Relaxed crystal structures

Cu2CSe3 (Imma), relaxed in r2SCAN+rVV10:
{"group": "Imma", "cell": {"a": 2.669, "b": 11.307, "c": 15.178}, "sites": [["Cu", "4a", 0, 0, 0], ["Cu", "4e", 0, 0.25, 0.3739], ["C", "4e", 0, 0.25, 0.7704], ["Se", "4e", 0, 0.25, 0.8966], ["Se", "8h", 0, 0.0717, 0.1397]]}

Cu2CSe3 (Cmc21), relaxed in r2SCAN+rVV10:
{"group": "Cmc2_1", "cell": {"a": 10.88, "b": 6.239, "c": 6.505}, "sites": [["Cu", "8b", 0.1625, 0.3354, 0], ["C", "4a", 0, 0.1529, 0.4036], ["Se", "8b", 0.15, 0.3077, 0.3667], ["Se", "4a", 0, 0.1384, 0.8543]]}

Cu2CSe3 (P1), relaxed in r2SCAN+rVV10:
{"group": "P1", "cell": {"a": 4.086, "b": 4.108, "c": 47.723, "alpha": 91.59, "beta": 89.82, "gamma": 119.86}, "sites": [["C", "1a", 0.3333, 0, 0], ["C", "1a", 0.6673, 0, 0.0002], ["C", "1a", -0.0001, 0.3333, 0.0001], ["C", "1a", 0.0003, 0.6665, 0.0001], ["C", "1a", 0.3339, 0.3334, 0.0001], ["C", "1a", 0.6667, 0.6667, 0.0001], ["Se", "1a", 0.2617, 0.591, 0.0718], ["Cu", "1a", 0.594, 0.2564, 0.0773], ["Cu", "1a", 0.3069, 0.6787, 0.1215], ["Se", "1a", -0.0252, 0.0162, 0.1368], ["Se", "1a", -0.041, -0.0101, 0.1869], ["Cu", "1a", 0.623, 0.3192, 0.2005], ["Se", "1a", 0.7384, 0.5312, 0.2499], ["Cu", "1a", 0.4091, 0.87, 0.25], ["Cu", "1a", 0.6359, 0.3147, 0.298], ["Se", "1a", -0.0159, 0.0136, 0.3127], ["Se", "1a", 0.2535, 0.3776, 0.3559], ["Se", "1a", 0.7908, 0.1388, 0.3917], ["Se", "1a", 0.0286, -0.0969, 0.4275], ["Se", "1a", 0.2706, 0.3895, 0.4636], ["Se", "1a", 0.7942, 0.1538, 0.4994], ["Se", "1a", 0.0147, -0.0853, 0.5351], ["Se", "1a", 0.1095, 0.2815, 0.5783], ["Cu", "1a", 0.4601, -0.017, 0.5931], ["Se", "1a", 0.3383, -0.2381, 0.641], ["Cu", "1a", 0.6701, 0.4238, 0.6416], ["Cu", "1a", 0.4446, -0.0117, 0.6901], ["Se", "1a", 0.1093, 0.3176, 0.7038], ["Se", "1a", 0.0874, 0.2903, 0.7541], ["Cu", "1a", 0.7525, 0.6266, 0.7667], ["Se", "1a", 0.8701, 0.7217, 0.8167], ["Cu", "1a", 0.5451, 0.0638, 0.8262], ["Cu", "1a", 0.5904, 0.5967, 0.8638], ["Se", "1a", -0.0722, 0.2691, 0.8781], ["Se", "1a", -0.0133, 0.3127, 0.9304], ["Cu", "1a", 0.3183, -0.0219, 0.9335]]}

CuSe (P4/nmm), no spin, relaxed in r2SCAN+rVV10:
{"group": "P4/nmm", "origin": 2, "cell": {"a": 3.738, "c": 5.397}, "sites": [["Cu", "2a", 0.75, 0.25, 0], ["Se", "2c", 0.25, 0.25, 0.2815]]}

Cu2CSe3 (C2), relaxed in r2SCAN+rVV10:
{"group": "C2", "cell": {"a": 7.113, "b": 4.075, "c": 48.552, "beta": 89.19}, "sites": [["C", "2a", 0, 0.3333, 0], ["C", "2a", 0, 0.9994, 0], ["C", "4c", 0.1667, 0.4995, -0.0002], ["C", "4c", 0.1667, 0.8333, 0.0001], ["Se", "4c", 0.6763, -0.0444, 0.0705], ["Cu", "4c", 0.3431, -0.044, 0.0756], ["Cu", "4c", 0.6864, -0.057, 0.1197], ["Se", "4c", 0.3507, -0.0557, 0.1347], ["Se", "4c", 0.3422, -0.0542, 0.1848], ["Cu", "4c", 0.0081, -0.0541, 0.198], ["Cu", "4c", 0.3379, -0.0561, 0.258], ["Se", "4c", 0.0054, -0.056, 0.2467], ["Se", "4c", 0.2969, -0.0506, 0.3085], ["Cu", "4c", -0.0435, -0.053, 0.3213], ["Cu", "4c", 0.4529, -0.0549, 0.3529], ["Se", "4c", 0.0816, -0.0569, 0.371], ["Se", "4c", 0.8726, -0.1155, 0.4122], ["Se", "4c", -0.0046, 0.2281, 0.4468], ["Se", "4c", 0.1191, -0.1287, 0.4822]]}

Cu2CSe3 (P1), relaxed in r2SCAN+rVV10:
{"group": "P1", "cell": {"a": 4.138, "b": 4.114, "c": 92.797, "alpha": 89.87, "beta": 90.44, "gamma": 119.89}, "sites": [["C", "1a", 0.2333, 0.87, 0], ["C", "1a", 0.5665, 0.8703, 0], ["C", "1a", 0.8999, 0.2034, 0], ["C", "1a", 0.8998, 0.537, 0], ["C", "1a", 0.2332, 0.2037, 0], ["C", "1a", 0.5666, 0.5367, 0], ["C", "1a", 0.556, 0.8855, 0.964], ["C", "1a", 0.8892, 0.8858, 0.964], ["C", "1a", 0.2226, 0.2187, 0.964], ["C", "1a", 0.2225, 0.5525, 0.964], ["C", "1a", 0.5559, 0.2191, 0.964], ["C", "1a", 0.8893, 0.5521, 0.964], ["Se", "1a", 0.8527, 0.8502, 0.0368], ["Cu", "1a", 0.1854, 0.5169, 0.0402], ["Cu", "1a", 0.009, 0.9297, 0.0619], ["Se", "1a", 0.33, 0.5888, 0.0696], ["Se", "1a", 0.294, 0.5785, 0.0959], ["Cu", "1a", 0.6211, 0.2317, 0.1032], ["Se", "1a", 0.8053, 0.5818, 0.1255], ["Cu", "1a", 0.4738, 0.9217, 0.1294], ["Cu", "1a", 0.7205, 0.4098, 0.1517], ["Se", "1a", 0.3892, 0.7495, 0.1556], ["Cu", "1a", 0.5702, 0.1023, 0.1778], ["Se", "1a", 0.8981, 0.7537, 0.1852], ["Se", "1a", 0.9032, 0.7573, 0.2112], ["Cu", "1a", 0.2311, 0.4086, 0.2187], ["Se", "1a", 0.4119, 0.7616, 0.2408], ["Cu", "1a", 0.0808, 0.1015, 0.2447], ["Cu", "1a", 0.3272, 0.5878, 0.267], ["Se", "1a", -0.004, 0.9276, 0.2709], ["Cu", "1a", 0.1774, 0.2804, 0.293], ["Se", "1a", 0.5054, 0.9317, 0.3005], ["Se", "1a", 0.5089, 0.9349, 0.3265], ["Cu", "1a", 0.8375, 0.5863, 0.3339], ["Se", "1a", 0.0158, 0.9366, 0.3562], ["Cu", "1a", 0.6828, 0.2764, 0.36], ["Cu", "1a", 0.9248, 0.7597, 0.3822], ["Se", "1a", 0.5917, 0.0996, 0.3863], ["Cu", "1a", 0.8251, 0.4592, 0.4076], ["Se", "1a", 0.1036, 0.0868, 0.4166], ["Se", "1a", 0.745, 0.8377, 0.4384], ["Se", "1a", 0.9953, 0.3076, 0.4565], ["Se", "1a", 0.2478, 0.0785, 0.475], ["Se", "1a", 0.7828, 0.8462, 0.4934], ["Se", "1a", 1.0235, 0.3206, 0.5119], ["Se", "1a", 0.2643, 0.0861, 0.5303], ["Se", "1a", 0.7986, 0.8524, 0.5488], ["Se", "1a", 0.0398, 0.3265, 0.5673], ["Se", "1a", 0.2801, 0.0914, 0.5857], ["Se", "1a", 0.8151, 0.8569, 0.6042], ["Se", "1a", 0.0679, 0.3374, 0.6226], ["Se", "1a", 0.3185, 0.1167, 0.6407], ["Se", "1a", 0.9607, 1.0053, 0.6625], ["Cu", "1a", 0.2392, 0.656, 0.6716], ["Se", "1a", 0.4723, 0.5285, 0.6929], ["Cu", "1a", 0.1393, 0.8544, 0.697], ["Cu", "1a", 0.3814, 0.6114, 0.7192], ["Se", "1a", 1.0484, 0.9372, 0.723], ["Cu", "1a", 0.2268, 0.7642, 0.7453], ["Se", "1a", 0.5552, 0.4411, 0.7527], ["Se", "1a", 0.5576, 0.4376, 0.7787], ["Cu", "1a", 0.8857, 0.1141, 0.7861], ["Se", "1a", 1.0671, 0.9417, 0.8083], ["Cu", "1a", 0.7358, 0.2694, 0.8122], ["Cu", "1a", 0.9825, 1.0262, 0.8346], ["Se", "1a", 0.6512, 0.3538, 0.8384], ["Cu", "1a", 0.834, 0.1854, 0.8607], ["Se", "1a", 0.1613, 0.8595, 0.868], ["Se", "1a", 1.1276, 0.8333, 0.8944], ["Cu", "1a", 0.4491, 0.4957, 0.902], ["Cu", "1a", 0.2701, 0.8995, 0.9238], ["Se", "1a", 0.6028, 0.566, 0.9272]]}

Cu2CSe3 (C2), relaxed in r2SCAN+rVV10:
{"group": "C2", "cell": {"a": 7.07, "b": 4.048, "c": 49.072, "beta": 89.42}, "sites": [["C", "2a", 0, 0.4993, 0], ["C", "2a", 0, 0.8333, 0], ["C", "4c", 0.1666, 0.3333, 0.0003], ["C", "4c", 0.1667, 0.9994, -0.0001], ["Se", "4c", 0.3085, -0.1146, 0.0695], ["Cu", "4c", 0.9755, -0.1147, 0.0751], ["Cu", "4c", 0.3254, -0.1125, 0.1178], ["Se", "4c", 0.9906, -0.1127, 0.1331], ["Se", "4c", -0.01, -0.1128, 0.1824], ["Cu", "4c", -0.1686, 0.387, 0.2048], ["Se", "4c", 0.6807, 0.8867, 0.2297], ["Se", "4c", 0.6868, -0.1135, 0.2774], ["Cu", "4c", 0.8614, 0.3863, 0.3012], ["Se", "4c", 1.0452, -0.1139, 0.3255], ["Se", "4c", 0.1098, 0.8858, 0.3721], ["Cu", "4c", 0.0139, 0.3857, 0.3995], ["Se", "4c", 0.8521, -0.1143, 0.4198], ["Se", "4c", 0.7752, -0.1146, 0.4698], ["Cu", "4c", 0.1058, -0.1146, 0.4784]]}

Cu2CSe3 (C2), relaxed in r2SCAN+rVV10:
{"group": "C2", "cell": {"a": 7.248, "b": 4.137, "c": 45.676, "beta": 93.41}, "sites": [["C", "2a", 0, 0.1673, 0], ["C", "2a", 0, 0.8333, 0], ["C", "4c", 0.1666, 0.3333, 0], ["C", "4c", 0.1666, 0.6673, 0], ["Se", "4c", 0.8445, 0.9921, 0.0746], ["Cu", "4c", 0.5154, 0.9917, 0.0833], ["Cu", "4c", 1.0031, 0.9914, 0.1199], ["Se", "4c", 0.5305, 0.993, 0.1489], ["Cu", "4c", 0.2211, 1.0042, 0.1644], ["Cu", "4c", 0.6873, 1.0075, 0.1959], ["Se", "4c", 0.2392, 1.0053, 0.222], ["Cu", "4c", 0.9296, 1.0307, 0.2388], ["Cu", "4c", 0.1847, 0.8107, 0.2738], ["Se", "4c", 0.8625, 0.8338, 0.2881], ["Se", "4c", -0.0514, 0.1757, 0.3332], ["Se", "4c", 0.0696, 0.8151, 0.369], ["Se", "4c", 0.846, 0.7982, 0.4065], ["Se", "4c", -0.0217, 0.1481, 0.444], ["Se", "4c", 0.1096, 0.7946, 0.4813]]}

Cu2CSe3 (P-1), relaxed in r2SCAN+rVV10:
{"group": "P-1", "cell": {"a": 7.332, "b": 3.904, "c": 9.618, "alpha": 88.61, "beta": 69.39, "gamma": 64.36}, "sites": [["C", "2i", 0.0978, -0.0086, -0.0088], ["Se", "2i", 0.1839, -0.0483, 0.1585], ["Se", "2i", 0.7074, -0.0291, 0.1925], ["Cu", "2i", 0.8299, 0.1325, 0.3644], ["Cu", "2i", 0.3488, 0.3202, 0.2047], ["Se", "2i", 0.8088, 0.6204, 0.5194]]}

Cu2CSe3 (C2), relaxed in r2SCAN+rVV10:
{"group": "C2", "cell": {"a": 7.123, "b": 4.136, "c": 46.686, "beta": 91.54}, "sites": [["C", "2a", 0, 0.6333, 0], ["C", "2a", 0, 0.9662, 0], ["C", "4c", 0.1667, 0.4663, 0], ["C", "4c", 0.1667, 0.1333, 0], ["Se", "4c", 0.4961, 0.7781, 0.0724], ["Cu", "4c", 0.1671, 0.773, 0.0836], ["Cu", "4c", 0.4327, 0.9969, 0.1179], ["Se", "4c", 0.1206, 0.9457, 0.1369], ["Se", "4c", 0.2545, 0.6555, 0.1794], ["Se", "4c", 0.0275, 0.642, 0.2147], ["Se", "4c", 0.1538, 0.8432, 0.2607], ["Cu", "4c", 0.8218, 0.8491, 0.275], ["Se", "4c", 0.9201, 0.1065, 0.3197], ["Cu", "4c", 0.2588, 0.1115, 0.3272], ["Cu", "4c", 0.8882, 0.9794, 0.3715], ["Se", "4c", 0.2276, 0.9825, 0.3795], ["Cu", "4c", 0.3002, 0.2866, 0.4219], ["Se", "4c", -0.0275, 0.2494, 0.4393], ["Se", "4c", 0.114, 0.9993, 0.4824]]}

Cu2CSe3 (P2), relaxed in r2SCAN+rVV10:
{"group": "P2", "cell": {"a": 4.927, "b": 40.946, "c": 6.371, "beta": 95.73}, "sites": [["C", "2e", 0.053, -0.0013, 0.2219], ["C", "2e", 0.5533, -0.0007, 0.221], ["C", "2e", 0.8883, -0.0011, 0.5565], ["C", "2e", 0.3859, 0, 0.5563], ["C", "2e", 0.7209, -0.0011, 0.8893], ["C", "2e", 0.2204, -0.0011, 0.8895], ["Cu", "1d", 0.5, 0.0499, 0.5], ["Cu", "2e", 0.7615, 0.1046, 0.3464], ["Cu", "1a", 0, 0.8982, 0], ["Cu", "2e", 0.1649, 0.9157, 0.3656], ["Cu", "1a", 0, 0.114, 0], ["Se", "2e", 0.2474, 0.0882, 0.2892], ["Cu", "1d", 0.5, 0.1522, 0.5], ["Se", "2e", 0.6943, 0.1541, 0.1288], ["Cu", "1a", 0, 0.2001, 0], ["Se", "2e", 0.1824, 0.197, 0.3879], ["Cu", "1d", 0.5, 0.2423, 0.5], ["Se", "2e", 0.6953, 0.2451, 0.116], ["Cu", "1a", 0, 0.2899, 0], ["Se", "2e", 0.1856, 0.289, 0.3951], ["Cu", "1d", 0.5, 0.3348, 0.5], ["Se", "2e", 0.697, 0.3351, 0.1143], ["Cu", "1a", 0, 0.3809, 0], ["Se", "2e", 0.1848, 0.3804, 0.3934], ["Cu", "1d", 0.5, 0.426, 0.5], ["Se", "2e", 0.6967, 0.4263, 0.1148], ["Cu", "1a", 0, 0.4718, 0], ["Se", "2e", 0.1845, 0.4718, 0.3934], ["Cu", "1d", 0.5, 0.5174, 0.5], ["Se", "2e", 0.6968, 0.5174, 0.1144], ["Cu", "1a", 0, 0.5631, 0], ["Se", "2e", 0.1843, 0.5629, 0.3929], ["Cu", "1d", 0.5, 0.6085, 0.5], ["Se", "2e", 0.6968, 0.6087, 0.1148], ["Cu", "1a", 0, 0.6541, 0], ["Se", "2e", 0.1849, 0.6542, 0.3939], ["Cu", "1d", 0.5, 0.6997, 0.5], ["Se", "2e", 0.6975, 0.6998, 0.1132], ["Cu", "1a", 0, 0.7463, 0], ["Se", "2e", 0.1843, 0.7448, 0.3934], ["Cu", "1d", 0.5, 0.7915, 0.5], ["Se", "2e", 0.6919, 0.7904, 0.1204], ["Cu", "1a", 0, 0.8327, 0], ["Se", "2e", 0.1749, 0.8368, 0.3741], ["Cu", "1d", 0.5, 0.8763, 0.5], ["Se", "2e", 0.6881, 0.915, 0.2476]]}

CSe2 (C2/m), no spin, relaxed in r2SCAN+rVV10:
{"group": "C2/m", "cell": {"a": 4.356, "b": 12.483, "c": 5.052, "beta": 108.82}, "sites": [["C", "4i", 0.9557, 0, 0.116], ["Se", "8j", 0.839, 0.1306, 0.2602]]}

Cu2CSe3 (Cmc21), relaxed in r2SCAN+rVV10:
{"group": "Cmc2_1", "cell": {"a": 4.065, "b": 87.03, "c": 4.952}, "sites": [["Cu", "4a", 0, 0.0491, 0], ["Cu", "4a", 0, 0.0957, 0.2253], ["Cu", "4a", 0, 0.1645, 0.2222], ["Cu", "4a", 0, 0.2329, 0.2225], ["Cu", "4a", 0, 0.3013, 0.2223], ["Cu", "4a", 0, 0.3698, 0.2223], ["Cu", "4a", 0, 0.4361, 0.216], ["Cu", "4a", 0, 0.4429, 0.7255], ["C", "8b", 0.1684, 0.0001, 0.3462], ["C", "8b", 0.1684, 0.5, 0.0963], ["Se", "4a", 0, 0.0688, 0.3961], ["Se", "4a", 0, 0.1221, 0.0347], ["Se", "4a", 0, 0.1384, 0.411], ["Se", "4a", 0, 0.1906, 0.0332], ["Se", "4a", 0, 0.2067, 0.4115], ["Se", "4a", 0, 0.2591, 0.0333], ["Se", "4a", 0, 0.2751, 0.4116], ["Se", "4a", 0, 0.3275, 0.0333], ["Se", "4a", 0, 0.3436, 0.4111], ["Se", "4a", 0, 0.3958, 0.0302], ["Se", "4a", 0, 0.4116, 0.4149], ["Se", "4a", 0, 0.4621, 0.3612]]}
